Relaxed structures: Fm-3m Co(100) on I41/amd TiO2(112)

5 cells of Co(100) on 1 of TiO2(112), with [031] along [1-10]; the film is strained by −1.4% and −3.3% in the plane and +2.6% along its normal. The learned potential PET-MAD placed the film on the substrate, for up to three pairs of terminations. DFT then relaxed up to 6 Å on each side of the interface, with the rest of the substrate held and the rest of the film rigid, and the same atoms of each slab alone.

The interface (Co35O32Ti16), relaxed in r2SCAN+rVV10:
83
Lattice="5.3533 0 0 0 5.4594 0 0 0 44.8" pbc="T T F"
O 5.276 2.22 7.221
O 4.09 4.95 7.222
Ti 4.228 1.005 8.208
Ti 5.136 3.733 8.207
O 0.067 0.151 9.201
O 3.947 2.88 9.202
O 2.679 0.786 9.463
O 1.334 3.515 9.464
Ti 2.595 2.453 10.49
Ti 1.419 5.182 10.486
O 1.326 1.464 11.455
O 2.688 4.193 11.457
O 3.99 2.121 11.84
O 0.023 4.851 11.839
Ti 0 1.102 12.801
Ti 4.015 3.832 12.801
O 4.015 0.102 13.774
O 0 2.831 13.774
O 1.338 0.79 14.161
O 2.677 3.52 14.161
Ti 1.338 2.519 15.134
Ti 2.677 5.249 15.134
O 2.677 1.519 16.107
O 1.338 4.249 16.107
O 0 2.208 16.494
O 4.015 4.937 16.494
Ti 4.015 1.207 17.467
Ti 0 3.937 17.467
O 0 0.207 18.44
O 4.015 2.937 18.44
O 2.677 0.895 18.827
O 1.338 3.625 18.827
Ti 2.677 2.625 19.8
Ti 1.338 5.354 19.8
O 1.319 1.628 20.77
O 2.704 4.36 20.755
O 3.995 2.28 21.173
O 0.012 5.016 21.172
Ti 5.335 1.292 22.102
Ti 4.025 4.022 22.107
O 4.117 0.243 23.201
O 5.255 2.971 23.18
O 1.344 0.981 23.424
O 2.629 3.756 23.378
Ti 2.629 0.065 24.355
Ti 1.378 2.792 24.36
O 2.74 1.778 25.287
O 1.367 4.413 25.367
Co 3.738 2.491 26.849
Co 1.546 1.448 26.894
Co 0.424 3.626 26.873
Co 2.622 4.68 26.903
Co 4.757 0.323 26.958
Co 5.291 1.974 28.649
Co 2.076 3.046 28.649
Co 4.21 4.136 28.649
Co 3.151 0.865 28.651
Co 1.006 5.254 28.662
Co 4.749 0.324 30.453
Co 1.538 1.42 30.452
Co 3.683 2.503 30.456
Co 0.467 3.604 30.456
Co 2.612 4.687 30.452
Co 3.146 0.87 32.251
Co 5.287 1.962 32.251
Co 2.075 3.054 32.251
Co 4.216 4.146 32.251
Co 1.004 5.237 32.251
Co 4.752 0.324 34.048
Co 1.54 1.416 34.048
Co 3.681 2.508 34.048
Co 0.469 3.6 34.048
Co 2.61 4.692 34.048
Co 3.146 0.87 35.844
Co 5.287 1.962 35.844
Co 2.075 3.054 35.844
Co 4.216 4.146 35.844
Co 1.004 5.237 35.844
Co 4.752 0.324 37.641
Co 1.54 1.416 37.641
Co 3.681 2.508 37.641
Co 0.469 3.6 37.641
Co 2.61 4.692 37.641

The strained slab of Fm-3m Co(100) alone (Co35), relaxed in r2SCAN+rVV10:
35
Lattice="5.3533 0 0 0 5.4594 0 0 0 24" pbc="T T F"
Co 4.748 0.324 6.645
Co 1.536 1.416 6.645
Co 3.677 2.507 6.645
Co 0.465 3.599 6.645
Co 2.607 4.691 6.645
Co 3.142 0.87 8.39
Co 5.283 1.962 8.39
Co 2.071 3.054 8.39
Co 4.212 4.145 8.39
Co 1 5.237 8.39
Co 4.748 0.324 10.204
Co 1.536 1.416 10.204
Co 3.677 2.507 10.204
Co 0.465 3.599 10.204
Co 2.607 4.691 10.204
Co 3.142 0.87 12
Co 5.283 1.962 12
Co 2.071 3.053 12
Co 4.212 4.145 12
Co 1 5.237 12
Co 4.748 0.324 13.797
Co 1.536 1.416 13.797
Co 3.677 2.507 13.797
Co 0.465 3.599 13.797
Co 2.606 4.691 13.797
Co 3.142 0.87 15.594
Co 5.283 1.962 15.594
Co 2.071 3.053 15.594
Co 4.212 4.145 15.594
Co 1 5.237 15.594
Co 4.748 0.324 17.39
Co 1.536 1.416 17.39
Co 3.677 2.507 17.39
Co 0.465 3.599 17.39
Co 2.606 4.691 17.39
